Relaxed structures from a DFT study of these cases:
- a layer of atomic H on the Cu(111) surface; 15.8 H atoms/nm²
- subsurface interstitial H under the Cu(111) surface
- inward diffusion of H at the Cu(111) surface
- outward diffusion of H at the Cu(111) surface
- the transition state for diffusion of H into the Cu(111) surface

They can include metastable forms, forms that only their symmetry keeps from distorting, and reference structures, such as a clean host or a free molecule. Many lattices were held, and may come from another functional. Learned potentials proposed many of the starting structures, and made any amorphous part.

A slab (54 Cu and 8 H atoms), relaxed in rev-vdW-DF2 with the first 18 atoms held:
62
Lattice="7.6515 0 0 -3.8258 6.6264 0 0 0 23.9" pbc="T T F"
Cu 0 0 5.5
Cu 2.55 0 5.5
Cu 5.101 0 5.5
Cu -1.275 2.209 5.5
Cu 1.275 2.209 5.5
Cu 3.826 2.209 5.5
Cu -2.55 4.418 5.5
Cu 0 4.418 5.5
Cu 2.55 4.418 5.5
Cu 0 1.472 7.583
Cu 2.551 1.472 7.583
Cu 5.101 1.472 7.583
Cu -1.275 3.681 7.583
Cu 1.275 3.681 7.583
Cu 3.826 3.681 7.583
Cu -2.551 5.89 7.583
Cu 0 5.89 7.583
Cu 2.55 5.89 7.583
Cu 1.276 0.737 9.671
Cu 3.823 0.738 9.667
Cu 6.378 0.738 9.668
Cu 0.001 2.945 9.671
Cu 2.55 2.944 9.671
Cu 5.101 2.944 9.667
Cu -1.274 5.154 9.667
Cu 1.275 5.151 9.667
Cu 3.825 5.154 9.667
Cu 5.101 0 11.736
Cu 0.003 0 11.766
Cu 2.549 0 11.766
Cu -1.274 2.211 11.766
Cu 1.276 2.209 11.776
Cu 3.824 2.21 11.766
Cu -2.55 4.417 11.755
Cu -0.001 4.415 11.766
Cu 2.551 4.414 11.766
Cu 5.102 1.452 13.83
Cu 3.829 3.681 13.85
Cu -2.549 5.887 13.849
Cu 0.018 5.899 13.83
Cu 2.535 5.899 13.83
Cu -0.002 1.471 13.863
Cu 2.555 1.471 13.863
Cu -1.277 3.682 13.85
Cu 1.276 3.684 13.863
Cu 5.102 2.939 15.913
Cu -1.269 5.156 15.912
Cu 3.822 5.157 15.911
Cu 1.276 0.716 16.026
Cu 3.817 0.741 16.03
Cu 6.385 0.741 16.029
Cu -0.017 2.955 16.026
Cu 2.57 2.956 16.027
Cu 1.275 5.143 16.03
H 1.276 2.209 16.843
H 5.101 0 16.87
H 3.869 2.261 16.858
H 6.335 2.26 16.858
H -0.065 4.428 16.858
H 2.617 4.429 16.857
H -1.299 6.564 16.857
H 3.85 6.564 16.856

A slab (54 Cu and 8 H atoms), relaxed in rev-vdW-DF2 with the first 18 atoms held:
62
Lattice="7.6515 0 0 -3.8258 6.6264 0 0 0 23.9" pbc="T T F"
Cu 0 0 5.5
Cu 2.55 0 5.5
Cu 5.101 0 5.5
Cu -1.275 2.209 5.5
Cu 1.275 2.209 5.5
Cu 3.826 2.209 5.5
Cu -2.55 4.418 5.5
Cu 0 4.418 5.5
Cu 2.55 4.418 5.5
Cu 0 1.472 7.583
Cu 2.551 1.472 7.583
Cu 5.101 1.472 7.583
Cu -1.275 3.681 7.583
Cu 1.275 3.681 7.583
Cu 3.826 3.681 7.583
Cu -2.551 5.89 7.583
Cu 0 5.89 7.583
Cu 2.55 5.89 7.583
Cu 1.274 0.736 9.672
Cu 3.825 0.737 9.666
Cu 6.376 0.737 9.672
Cu -0.001 2.944 9.672
Cu 2.549 2.944 9.668
Cu 5.101 2.944 9.668
Cu -1.276 5.153 9.666
Cu 1.275 5.153 9.666
Cu 3.825 5.154 9.668
Cu 1.274 2.208 11.768
Cu 3.825 2.208 11.761
Cu 6.375 2.208 11.768
Cu -0.001 4.42 11.759
Cu 2.55 4.415 11.761
Cu 5.1 4.415 11.761
Cu -1.272 6.623 11.759
Cu 1.27 6.623 11.759
Cu 3.825 6.626 11.768
Cu 2.548 1.459 13.841
Cu 5.1 1.459 13.841
Cu -1.266 3.684 13.841
Cu 1.264 3.684 13.841
Cu -2.542 5.895 13.841
Cu 2.54 5.895 13.841
Cu -0.001 1.472 13.876
Cu 3.825 3.678 13.855
Cu -0.001 5.888 13.867
Cu 2.536 2.935 15.92
Cu 5.114 2.934 15.92
Cu 3.825 5.166 15.919
Cu 1.285 0.729 16.04
Cu 6.365 0.729 16.039
Cu 3.824 0.76 16.027
Cu -0.001 2.956 16.041
Cu -1.3 5.139 16.026
Cu 1.297 5.139 16.026
H -0.002 5.888 16.836
H -0.001 1.471 16.88
H 2.574 1.53 16.874
H 5.075 1.53 16.873
H -1.342 3.671 16.874
H 1.339 3.671 16.873
H -2.592 5.837 16.873
H 2.589 5.836 16.872

A slab (54 Cu and 8 H atoms), relaxed in rev-vdW-DF2 with the first 18 atoms held:
62
Lattice="7.6515 0 0 -3.8258 6.6264 0 0 0 23.9" pbc="T T F"
Cu 0 0 5.5
Cu 2.55 0 5.5
Cu 5.101 0 5.5
Cu -1.275 2.209 5.5
Cu 1.275 2.209 5.5
Cu 3.826 2.209 5.5
Cu -2.55 4.418 5.5
Cu 0 4.418 5.5
Cu 2.55 4.418 5.5
Cu 0 1.472 7.583
Cu 2.551 1.472 7.583
Cu 5.101 1.472 7.583
Cu -1.275 3.681 7.583
Cu 1.275 3.681 7.583
Cu 3.826 3.681 7.583
Cu -2.551 5.89 7.583
Cu 0 5.89 7.583
Cu 2.55 5.89 7.583
Cu 1.276 0.738 9.671
Cu 3.826 0.738 9.669
Cu 6.377 0.735 9.664
Cu 0.001 2.946 9.667
Cu 2.546 2.947 9.67
Cu 5.099 2.943 9.669
Cu -1.278 5.155 9.668
Cu 1.275 5.152 9.667
Cu 3.825 5.151 9.671
Cu -1.27 2.206 11.743
Cu 1.279 6.622 11.743
Cu 2.55 0.002 11.762
Cu 1.273 2.211 11.776
Cu 3.811 2.216 11.765
Cu -0.002 4.417 11.762
Cu 2.546 4.417 11.776
Cu 5.098 4.415 11.762
Cu -3.822 6.623 11.768
Cu 5.096 1.474 13.792
Cu -1.274 3.658 13.829
Cu 0.019 5.898 13.829
Cu -0.01 1.465 13.859
Cu 2.531 1.468 13.871
Cu 1.269 3.682 13.869
Cu 3.818 3.697 13.872
Cu -2.543 5.884 13.852
Cu 2.55 5.899 13.859
Cu 3.804 0.745 15.919
Cu 5.081 2.957 15.92
Cu -1.234 5.128 15.877
Cu 1.255 0.691 16.035
Cu 6.316 0.768 15.984
Cu 0.007 2.941 16.047
Cu 1.28 5.145 16.046
Cu 3.852 5.19 16.037
Cu 2.564 2.934 16.054
H 5.008 0.009 16.849
H 3.851 2.191 16.845
H 7.508 0.081 16.862
H 1.311 2.15 16.894
H 6.32 2.28 16.851
H -0.047 4.442 16.873
H 2.615 4.412 16.894
H -2.329 5.746 16.901

A slab (54 Cu and 8 H atoms), relaxed in rev-vdW-DF2 with the first 18 atoms held:
62
Lattice="7.6515 0 0 -3.8258 6.6264 0 0 0 23.9" pbc="T T F"
Cu 0 0 5.5
Cu 2.55 0 5.5
Cu 5.101 0 5.5
Cu -1.275 2.209 5.5
Cu 1.275 2.209 5.5
Cu 3.826 2.209 5.5
Cu -2.55 4.418 5.5
Cu 0 4.418 5.5
Cu 2.55 4.418 5.5
Cu 0 1.472 7.583
Cu 2.551 1.472 7.583
Cu 5.101 1.472 7.583
Cu -1.275 3.681 7.583
Cu 1.275 3.681 7.583
Cu 3.826 3.681 7.583
Cu -2.551 5.89 7.583
Cu 0 5.89 7.583
Cu 2.55 5.89 7.583
Cu 1.275 0.738 9.668
Cu 3.821 0.74 9.663
Cu 6.378 0.736 9.671
Cu 0.005 2.949 9.67
Cu 2.549 2.946 9.682
Cu 5.096 2.947 9.663
Cu 1.274 5.148 9.67
Cu -1.274 5.154 9.674
Cu 3.824 5.154 9.668
Cu -1.275 2.22 11.73
Cu 1.266 6.62 11.73
Cu 1.278 2.207 11.778
Cu 3.822 2.21 11.767
Cu -2.552 4.421 11.769
Cu 0.001 4.417 11.782
Cu 2.553 4.415 11.778
Cu -3.82 6.623 11.765
Cu -1.279 6.625 11.769
Cu 0.027 1.509 13.845
Cu 5.085 1.481 13.801
Cu 2.531 5.845 13.845
Cu 2.558 1.46 13.881
Cu -1.277 3.671 13.851
Cu 1.272 3.681 13.896
Cu 3.839 3.677 13.881
Cu -2.545 5.885 13.871
Cu 0.006 5.894 13.85
H 6.395 0.723 14.621
Cu -1.28 5.154 15.875
Cu 1.291 0.724 15.988
Cu 3.841 0.729 15.982
Cu 5.113 2.932 15.983
Cu 3.842 5.143 15.989
Cu 2.562 2.936 16.06
Cu -0.013 2.973 16.14
Cu 1.242 5.147 16.14
Cu 6.417 0.71 16.368
H 1.304 2.168 16.891
H 3.831 2.203 16.88
H 2.599 4.41 16.891
H -1.31 2.278 17.003
H -0.16 4.508 16.952
H -3.627 6.51 16.978
H 1.195 6.619 17.003

A slab (54 Cu and 8 H atoms), relaxed in rev-vdW-DF2 with the first 18 atoms held:
62
Lattice="7.6515 0 0 -3.8258 6.6264 0 0 0 23.9" pbc="T T F"
Cu 0 0 5.5
Cu 2.55 0 5.5
Cu 5.101 0 5.5
Cu -1.275 2.209 5.5
Cu 1.275 2.209 5.5
Cu 3.826 2.209 5.5
Cu -2.55 4.418 5.5
Cu 0 4.418 5.5
Cu 2.55 4.418 5.5
Cu 0 1.472 7.583
Cu 2.551 1.472 7.583
Cu 5.101 1.472 7.583
Cu -1.275 3.681 7.583
Cu 1.275 3.681 7.583
Cu 3.826 3.681 7.583
Cu -2.551 5.89 7.583
Cu 0 5.89 7.583
Cu 2.55 5.89 7.583
Cu 1.275 0.737 9.672
Cu 3.825 0.738 9.661
Cu 6.381 0.734 9.667
Cu 0.004 2.946 9.675
Cu 2.553 2.944 9.669
Cu 5.099 2.946 9.662
Cu -1.271 5.152 9.674
Cu 1.277 5.15 9.675
Cu 3.826 5.154 9.672
Cu -1.275 2.215 11.74
Cu 1.27 6.624 11.739
Cu -0.001 0.001 11.769
Cu 1.285 2.211 11.778
Cu 3.823 2.211 11.752
Cu -2.549 4.418 11.763
Cu 0.005 4.415 11.777
Cu 2.554 4.409 11.778
Cu -1.274 6.626 11.763
Cu 5.153 1.442 13.808
Cu -0.011 1.484 13.846
Cu 2.535 5.893 13.846
Cu 2.527 1.444 13.866
Cu -1.27 3.67 13.851
Cu 1.274 3.681 13.899
Cu 3.838 3.715 13.866
Cu -2.557 5.893 13.866
Cu 0.011 5.89 13.851
H 3.867 2.185 14.694
Cu -1.304 5.169 15.876
Cu 1.262 0.736 15.97
Cu 3.808 0.736 16.036
Cu 5.091 2.958 16.036
Cu 3.818 5.164 15.971
Cu 6.39 0.727 16.081
Cu -0.027 2.976 16.072
Cu 1.234 5.161 16.072
Cu 2.544 2.948 16.206
H 5.056 0.009 16.909
H 1.245 2.155 16.909
H 6.345 2.242 16.91
H -0.147 4.502 16.898
H 2.582 4.47 16.909
H -3.709 6.559 16.912
H 3.823 2.209 17.018

A slab (54 Cu and 8 H atoms), relaxed in rev-vdW-DF2 with the first 18 atoms held:
62
Lattice="7.6515 0 0 -3.8258 6.6264 0 0 0 23.9" pbc="T T F"
Cu 0 0 5.5
Cu 2.55 0 5.5
Cu 5.101 0 5.5
Cu -1.275 2.209 5.5
Cu 1.275 2.209 5.5
Cu 3.826 2.209 5.5
Cu -2.55 4.418 5.5
Cu 0 4.418 5.5
Cu 2.55 4.418 5.5
Cu 0 1.472 7.583
Cu 2.551 1.472 7.583
Cu 5.101 1.472 7.583
Cu -1.275 3.681 7.583
Cu 1.275 3.681 7.583
Cu 3.826 3.681 7.583
Cu -2.551 5.89 7.583
Cu 0 5.89 7.583
Cu 2.55 5.89 7.583
Cu 1.274 0.739 9.668
Cu 3.823 0.738 9.659
Cu 6.381 0.733 9.66
Cu 0.002 2.947 9.667
Cu 2.55 2.945 9.672
Cu 5.098 2.946 9.659
Cu -1.273 5.152 9.661
Cu 1.275 5.151 9.667
Cu 3.823 5.153 9.668
Cu 2.555 0.004 11.747
Cu -1.272 2.206 11.726
Cu 5.099 4.411 11.747
Cu 1.278 6.624 11.726
Cu 7.651 0 11.769
Cu 1.277 2.212 11.779
Cu 3.821 2.211 11.76
Cu 0.003 4.415 11.761
Cu 2.548 4.414 11.779
Cu 5.116 1.463 13.795
Cu -1.269 3.648 13.808
Cu -2.541 5.884 13.796
Cu 0.031 5.9 13.809
Cu -0.017 1.481 13.857
Cu 2.545 1.476 13.863
Cu 1.267 3.685 13.89
Cu 3.819 3.683 13.864
Cu 2.534 5.899 13.857
H -2.493 5.853 15.5
Cu 3.828 0.738 15.906
Cu 5.099 2.939 15.906
Cu -1.157 5.083 15.882
Cu 1.241 0.787 16.047
Cu 3.761 5.154 16.048
Cu 6.361 0.742 16.085
Cu -0.002 2.948 16.099
Cu 2.569 2.932 16.068
Cu 1.269 5.151 16.1
H 3.861 2.186 16.839
H 5.012 0.023 16.894
H 6.31 2.271 16.894
H 7.646 0 16.964
H 1.317 2.189 16.958
H 2.585 4.387 16.959
H -0.069 4.455 16.971

A slab (54 Cu and 8 H atoms), relaxed in rev-vdW-DF2 with the first 18 atoms held:
62
Lattice="7.6515 0 0 -3.8258 6.6264 0 0 0 23.9" pbc="T T F"
Cu 0 0 5.5
Cu 2.55 0 5.5
Cu 5.101 0 5.5
Cu -1.275 2.209 5.5
Cu 1.275 2.209 5.5
Cu 3.826 2.209 5.5
Cu -2.55 4.418 5.5
Cu 0 4.418 5.5
Cu 2.55 4.418 5.5
Cu 0 1.472 7.583
Cu 2.551 1.472 7.583
Cu 5.101 1.472 7.583
Cu -1.275 3.681 7.583
Cu 1.275 3.681 7.583
Cu 3.826 3.681 7.583
Cu -2.551 5.89 7.583
Cu 0 5.89 7.583
Cu 2.55 5.89 7.583
Cu 1.277 0.738 9.661
Cu 3.828 0.734 9.666
Cu 6.373 0.738 9.66
Cu 0.002 2.946 9.667
Cu 2.544 2.949 9.666
Cu 5.104 2.944 9.666
Cu -1.277 5.154 9.668
Cu 1.275 5.151 9.667
Cu 3.825 5.151 9.661
Cu -1.268 2.212 11.743
Cu 3.816 2.214 11.732
Cu -3.823 6.624 11.742
Cu 1.276 6.617 11.743
Cu 2.547 0.001 11.754
Cu 1.276 2.21 11.772
Cu 0 4.417 11.771
Cu 2.55 4.416 11.772
Cu 5.098 4.419 11.754
Cu -0.005 1.507 13.84
Cu 2.562 1.476 13.849
Cu 5.09 1.478 13.769
Cu 3.829 3.668 13.849
Cu -2.518 5.871 13.833
Cu 2.517 5.876 13.84
Cu -1.279 3.672 13.857
Cu 1.273 3.682 13.882
Cu 0.005 5.897 13.857
H 7.581 0.04 14.912
Cu 3.843 0.739 15.928
Cu 5.106 2.928 15.929
Cu 1.313 0.721 15.99
Cu 6.347 0.753 15.996
Cu -1.268 5.149 15.964
Cu 3.857 5.128 15.99
Cu 2.561 2.939 16.072
Cu 0.002 2.952 16.114
Cu 1.27 5.148 16.114
H 5.089 0.019 16.894
H 1.284 2.119 16.917
H 3.849 2.194 16.864
H 6.354 2.209 16.894
H 2.633 4.454 16.917
H -2.519 5.872 16.913
H -0.071 4.458 16.953

A slab (54 Cu and 8 H atoms), relaxed in rev-vdW-DF2 with the first 18 atoms held:
62
Lattice="7.6515 0 0 -3.8258 6.6264 0 0 0 23.9" pbc="T T F"
Cu 0 0 5.5
Cu 2.55 0 5.5
Cu 5.101 0 5.5
Cu -1.275 2.209 5.5
Cu 1.275 2.209 5.5
Cu 3.826 2.209 5.5
Cu -2.55 4.418 5.5
Cu 0 4.418 5.5
Cu 2.55 4.418 5.5
Cu 0 1.472 7.583
Cu 2.551 1.472 7.583
Cu 5.101 1.472 7.583
Cu -1.275 3.681 7.583
Cu 1.275 3.681 7.583
Cu 3.826 3.681 7.583
Cu -2.551 5.89 7.583
Cu 0 5.89 7.583
Cu 2.55 5.89 7.583
Cu 1.274 0.736 9.669
Cu 3.822 0.739 9.667
Cu 6.377 0.736 9.673
Cu 0 2.95 9.672
Cu 2.55 2.946 9.666
Cu 5.098 2.948 9.667
Cu -1.274 5.153 9.658
Cu 1.272 5.152 9.672
Cu 3.826 5.156 9.67
Cu 3.852 2.193 11.749
Cu -1.273 2.216 11.753
Cu 1.253 2.188 11.756
Cu -2.54 4.425 11.76
Cu -0.004 4.42 11.774
Cu 2.557 4.447 11.756
Cu -3.821 6.624 11.784
Cu -1.276 6.614 11.759
Cu 1.271 6.621 11.753
H 2.558 2.941 12.942
Cu 5.131 1.454 13.834
Cu 2.561 1.431 13.911
Cu -0.021 1.481 13.871
Cu -1.276 3.664 13.853
Cu 1.242 3.7 13.932
Cu 3.867 3.693 13.911
Cu -2.557 5.894 13.873
Cu 0.014 5.899 13.853
Cu 2.533 5.904 13.871
Cu -1.287 5.16 15.883
Cu 1.284 0.734 15.968
Cu 3.844 0.735 15.969
Cu 5.111 2.928 15.97
Cu 3.833 5.148 15.969
Cu 6.409 0.717 16.109
Cu 2.566 2.936 16.123
Cu -0.011 2.969 16.104
Cu 1.25 5.151 16.105
H 5.059 0.005 16.921
H 1.286 2.16 16.909
H 3.853 2.193 16.904
H 6.352 2.243 16.922
H 2.599 4.433 16.908
H -0.145 4.502 16.926
H -3.646 6.523 16.914

A slab (54 Cu and 8 H atoms), relaxed in rev-vdW-DF2 with the first 18 atoms held:
62
Lattice="7.6515 0 0 -3.8258 6.6264 0 0 0 23.9" pbc="T T F"
Cu 0 0 5.5
Cu 2.55 0 5.5
Cu 5.101 0 5.5
Cu -1.275 2.209 5.5
Cu 1.275 2.209 5.5
Cu 3.826 2.209 5.5
Cu -2.55 4.418 5.5
Cu 0 4.418 5.5
Cu 2.55 4.418 5.5
Cu 0 1.472 7.583
Cu 2.551 1.472 7.583
Cu 5.101 1.472 7.583
Cu -1.275 3.681 7.583
Cu 1.275 3.681 7.583
Cu 3.826 3.681 7.583
Cu -2.551 5.89 7.583
Cu 0 5.89 7.583
Cu 2.55 5.89 7.583
Cu 1.273 0.745 9.665
Cu 3.826 0.74 9.658
Cu 6.377 0.736 9.662
Cu 0.003 2.948 9.679
Cu 2.551 2.945 9.68
Cu 5.099 2.942 9.658
Cu -1.268 5.15 9.66
Cu 1.274 5.15 9.679
Cu 3.817 5.152 9.665
Cu 2.616 0.039 11.745
Cu 5.099 4.34 11.744
Cu 7.582 0.04 11.764
Cu -1.27 2.216 11.754
Cu 1.278 2.219 11.794
Cu 3.817 2.213 11.782
Cu 0.009 4.412 11.79
Cu 2.543 4.41 11.795
Cu 1.272 6.618 11.754
H -2.549 5.888 12.36
Cu 5.122 1.461 13.828
Cu -0.018 1.495 13.896
Cu 2.559 1.478 13.907
Cu -1.272 3.662 13.88
Cu 1.273 3.683 13.915
Cu 3.826 3.672 13.907
Cu 0.019 5.898 13.88
Cu 2.523 5.896 13.896
Cu -2.554 5.893 14.009
Cu -1.268 5.151 15.934
Cu 1.282 0.738 16.018
Cu 3.841 0.736 15.967
Cu 5.109 2.933 15.968
Cu 3.83 5.149 16.018
Cu 6.403 0.722 16.112
Cu 2.563 2.938 16.111
Cu -0.01 2.968 16.133
Cu 1.252 5.152 16.133
H 5.054 0.018 16.931
H 1.299 2.164 16.936
H 3.853 2.193 16.893
H 6.338 2.242 16.932
H 2.603 4.422 16.935
H -0.126 4.492 16.971
H -3.681 6.544 16.955

A slab (54 Cu and 8 H atoms), relaxed in rev-vdW-DF2 with the first 18 atoms held:
62
Lattice="7.6515 0 0 -3.8258 6.6264 0 0 0 23.9" pbc="T T F"
Cu 0 0 5.5
Cu 2.55 0 5.5
Cu 5.101 0 5.5
Cu -1.275 2.209 5.5
Cu 1.275 2.209 5.5
Cu 3.826 2.209 5.5
Cu -2.55 4.418 5.5
Cu 0 4.418 5.5
Cu 2.55 4.418 5.5
Cu 0 1.472 7.583
Cu 2.551 1.472 7.583
Cu 5.101 1.472 7.583
Cu -1.275 3.681 7.583
Cu 1.275 3.681 7.583
Cu 3.826 3.681 7.583
Cu -2.551 5.89 7.583
Cu 0 5.89 7.583
Cu 2.55 5.89 7.583
Cu 1.27 0.739 9.666
Cu 3.821 0.743 9.671
Cu 6.377 0.736 9.666
Cu 0 2.945 9.67
Cu 2.549 2.946 9.679
Cu 5.093 2.946 9.671
Cu -1.28 5.157 9.664
Cu 1.275 5.154 9.67
Cu 3.821 5.157 9.666
Cu 5.102 0.006 11.742
Cu 6.371 2.204 11.742
Cu -0.002 4.418 11.7
Cu 0.001 -0.001 11.78
Cu 2.539 0.009 11.762
Cu 1.284 2.2 11.782
Cu 3.822 2.21 11.783
Cu 2.562 4.414 11.782
Cu 5.088 4.422 11.762
H 0.011 4.41 13.389
Cu 5.124 1.458 13.837
Cu -0.018 1.476 13.87
Cu 2.56 1.47 13.892
Cu -1.356 3.624 13.896
Cu 3.831 3.672 13.892
Cu -2.563 5.896 13.88
Cu 2.537 5.902 13.869
Cu 0.008 5.986 13.895
Cu 1.354 3.635 13.955
Cu -1.289 5.159 15.907
Cu 1.289 0.732 15.966
Cu 3.848 0.732 15.995
Cu 5.114 2.925 15.996
Cu 3.835 5.141 15.966
Cu 6.41 0.714 16.11
Cu 2.57 2.931 16.114
Cu -0.006 2.953 16.15
Cu 1.262 5.15 16.15
H 1.311 2.144 16.929
H 3.856 2.189 16.915
H 2.622 4.416 16.928
H -0.139 4.495 16.935
H -3.654 6.525 16.899
H 5.071 0.011 16.953
H 6.349 2.224 16.954

A slab (54 Cu and 8 H atoms), relaxed in rev-vdW-DF2 with the first 18 atoms held:
62
Lattice="7.6515 0 0 -3.8258 6.6264 0 0 0 23.9" pbc="T T F"
Cu 0 0 5.5
Cu 2.55 0 5.5
Cu 5.101 0 5.5
Cu -1.275 2.209 5.5
Cu 1.275 2.209 5.5
Cu 3.826 2.209 5.5
Cu -2.55 4.418 5.5
Cu 0 4.418 5.5
Cu 2.55 4.418 5.5
Cu 0 1.472 7.583
Cu 2.551 1.472 7.583
Cu 5.101 1.472 7.583
Cu -1.275 3.681 7.583
Cu 1.275 3.681 7.583
Cu 3.826 3.681 7.583
Cu -2.551 5.89 7.583
Cu 0 5.89 7.583
Cu 2.55 5.89 7.583
Cu 1.273 0.738 9.668
Cu 3.826 0.739 9.662
Cu 6.378 0.735 9.654
Cu 0.003 2.946 9.669
Cu 2.551 2.945 9.673
Cu 5.099 2.943 9.662
Cu -1.273 5.152 9.652
Cu 1.276 5.152 9.669
Cu 3.823 5.155 9.668
Cu 2.551 0.029 11.735
Cu 5.109 0.001 11.733
Cu 6.38 2.201 11.733
Cu 5.076 4.403 11.735
Cu 7.645 0.004 11.768
Cu 1.28 2.207 11.788
Cu 3.826 2.209 11.777
Cu 0.032 4.399 11.752
Cu 2.555 4.414 11.788
H -1.283 5.158 12.859
Cu 5.126 1.458 13.82
Cu -0.01 1.482 13.859
Cu 2.561 1.473 13.886
Cu -1.275 3.63 13.874
Cu 1.287 3.675 13.908
Cu 3.831 3.671 13.886
Cu -2.577 5.905 13.896
Cu 0.045 5.915 13.874
Cu 2.537 5.894 13.859
Cu -1.282 5.157 15.903
Cu 1.289 0.73 15.964
Cu 3.847 0.733 15.962
Cu 5.114 2.927 15.962
Cu 3.838 5.145 15.964
Cu 6.413 0.715 16.116
Cu 2.57 2.933 16.102
Cu -0.011 2.964 16.098
Cu 1.253 5.153 16.098
H 5.062 0.006 16.927
H 1.289 2.155 16.893
H 3.858 2.19 16.894
H 6.351 2.239 16.927
H 2.604 4.433 16.893
H -0.125 4.49 16.927
H -3.65 6.525 16.921

A slab (54 Cu and 8 H atoms), relaxed in rev-vdW-DF2 with the first 18 atoms held:
62
Lattice="7.6515 0 0 -3.8258 6.6264 0 0 0 23.9" pbc="T T F"
Cu 0 0 5.5
Cu 2.55 0 5.5
Cu 5.101 0 5.5
Cu -1.275 2.209 5.5
Cu 1.275 2.209 5.5
Cu 3.826 2.209 5.5
Cu -2.55 4.418 5.5
Cu 0 4.418 5.5
Cu 2.55 4.418 5.5
Cu 0 1.472 7.583
Cu 2.551 1.472 7.583
Cu 5.101 1.472 7.583
Cu -1.275 3.681 7.583
Cu 1.275 3.681 7.583
Cu 3.826 3.681 7.583
Cu -2.551 5.89 7.583
Cu 0 5.89 7.583
Cu 2.55 5.89 7.583
Cu 1.275 0.735 9.667
Cu 3.823 0.739 9.663
Cu 6.381 0.737 9.663
Cu 0.003 2.948 9.667
Cu 2.553 2.946 9.67
Cu 5.1 2.944 9.659
Cu 1.276 5.147 9.668
Cu -1.271 5.153 9.658
Cu 3.824 5.154 9.664
Cu -1.271 2.211 11.73
Cu -2.548 4.42 11.746
Cu 1.277 6.622 11.725
Cu 1.282 2.209 11.771
Cu 3.827 2.209 11.76
Cu 0.004 4.416 11.763
Cu 2.555 4.414 11.774
Cu -3.823 6.623 11.766
Cu -1.275 6.623 11.75
Cu -0.01 1.482 13.849
Cu 5.131 1.453 13.796
Cu -1.244 3.648 13.812
Cu 3.808 3.656 13.843
Cu -2.547 5.928 13.839
Cu 0.022 5.901 13.816
Cu 2.534 5.897 13.844
Cu 2.565 1.468 13.861
Cu 1.277 3.681 13.886
H 5.067 4.381 15.034
Cu 1.292 0.748 15.949
Cu 3.85 0.735 15.915
Cu -1.236 5.184 15.877
Cu 5.116 2.892 15.984
Cu 3.809 5.167 15.988
Cu 6.414 0.72 16.056
Cu 2.556 2.93 16.088
Cu 0.001 2.966 16.102
Cu 1.257 5.157 16.072
H 5.07 0.018 16.878
H 1.293 2.158 16.915
H 3.844 2.179 16.876
H 6.365 2.221 16.918
H 2.592 4.42 16.895
H -0.121 4.502 16.916
H -3.648 6.549 16.902

A slab (54 Cu and 8 H atoms), relaxed in rev-vdW-DF2 with the first 18 atoms held:
62
Lattice="7.6515 0 0 -3.8258 6.6264 0 0 0 23.9" pbc="T T F"
Cu 0 0 5.5
Cu 2.55 0 5.5
Cu 5.101 0 5.5
Cu -1.275 2.209 5.5
Cu 1.275 2.209 5.5
Cu 3.826 2.209 5.5
Cu -2.55 4.418 5.5
Cu 0 4.418 5.5
Cu 2.55 4.418 5.5
Cu 0 1.472 7.583
Cu 2.551 1.472 7.583
Cu 5.101 1.472 7.583
Cu -1.275 3.681 7.583
Cu 1.275 3.681 7.583
Cu 3.826 3.681 7.583
Cu -2.551 5.89 7.583
Cu 0 5.89 7.583
Cu 2.55 5.89 7.583
Cu 1.275 0.738 9.664
Cu 3.827 0.737 9.661
Cu 6.376 0.734 9.663
Cu 0.003 2.947 9.664
Cu 2.551 2.946 9.668
Cu 5.1 2.946 9.662
Cu -1.273 5.152 9.662
Cu 1.276 5.153 9.667
Cu 3.825 5.153 9.668
Cu 2.553 0 11.746
Cu -1.273 2.208 11.727
Cu 1.28 2.21 11.761
Cu 3.825 2.208 11.756
Cu -2.55 4.418 11.755
Cu 0.004 4.419 11.758
Cu 2.551 4.416 11.769
Cu -3.824 6.624 11.759
Cu 1.275 6.624 11.756
Cu -0.013 1.481 13.822
Cu 2.554 1.468 13.84
Cu 5.121 1.48 13.817
Cu -1.271 3.66 13.816
Cu 3.83 3.677 13.85
Cu -2.545 5.889 13.837
Cu 0.003 5.891 13.836
Cu 1.273 3.679 13.858
Cu 2.552 5.893 13.853
Cu 1.272 0.736 15.9
Cu 3.836 0.738 15.897
Cu -1.269 5.142 15.891
Cu 6.379 0.727 16.03
Cu 0.013 2.948 16.028
Cu 2.553 2.921 16.016
Cu 5.098 2.951 16.006
Cu 1.259 5.163 16.024
Cu 3.844 5.163 16.005
H 0.074 0.005 16.847
H 1.305 2.141 16.849
H 3.811 2.148 16.837
H 2.557 4.415 16.831
H -2.507 4.468 16.839
H 5.035 0.011 16.852
H -1.275 2.212 16.863
H -0.043 4.467 16.852

A slab (54 Cu and 8 H atoms), relaxed in rev-vdW-DF2 with the first 18 atoms held:
62
Lattice="7.6515 0 0 -3.8258 6.6264 0 0 0 23.9" pbc="T T F"
Cu 0 0 5.5
Cu 2.55 0 5.5
Cu 5.101 0 5.5
Cu -1.275 2.209 5.5
Cu 1.275 2.209 5.5
Cu 3.826 2.209 5.5
Cu -2.55 4.418 5.5
Cu 0 4.418 5.5
Cu 2.55 4.418 5.5
Cu 0 1.472 7.583
Cu 2.551 1.472 7.583
Cu 5.101 1.472 7.583
Cu -1.275 3.681 7.583
Cu 1.275 3.681 7.583
Cu 3.826 3.681 7.583
Cu -2.551 5.89 7.583
Cu 0 5.89 7.583
Cu 2.55 5.89 7.583
Cu 1.275 0.736 9.675
Cu 3.827 0.734 9.655
Cu 6.375 0.737 9.671
Cu 0.002 2.946 9.675
Cu 2.542 2.943 9.66
Cu 5.107 2.939 9.657
Cu -1.271 5.154 9.658
Cu 1.273 5.15 9.661
Cu 3.824 5.158 9.66
Cu 3.818 2.137 11.727
Cu -2.486 4.456 11.739
Cu -0.001 0.006 11.773
Cu 2.547 -0.001 11.769
Cu -1.262 2.206 11.758
Cu 1.265 2.202 11.789
Cu 0.001 4.408 11.793
Cu 2.485 4.453 11.765
Cu 1.276 6.619 11.756
H 3.831 3.678 12.375
Cu 5.107 1.459 13.819
Cu -0.011 1.469 13.881
Cu 2.548 1.458 13.889
Cu -1.274 3.662 13.898
Cu 1.263 3.67 13.928
Cu -2.552 5.891 13.882
Cu 0.003 5.89 13.871
Cu 2.541 5.896 13.901
Cu 3.827 3.663 14.028
Cu 1.277 0.722 15.978
Cu 3.838 0.742 15.967
Cu 6.371 0.743 15.99
Cu 5.114 2.922 16.033
Cu -1.289 5.16 15.963
Cu 3.842 5.169 16.02
Cu -0.004 2.936 16.141
Cu 1.279 5.155 16.119
Cu 2.558 2.939 16.159
H 5.095 0.018 16.903
H 3.842 2.175 16.944
H -0.084 4.469 16.931
H -2.537 5.894 16.928
H 1.281 2.11 16.955
H 6.369 2.187 16.953
H 2.625 4.472 16.974
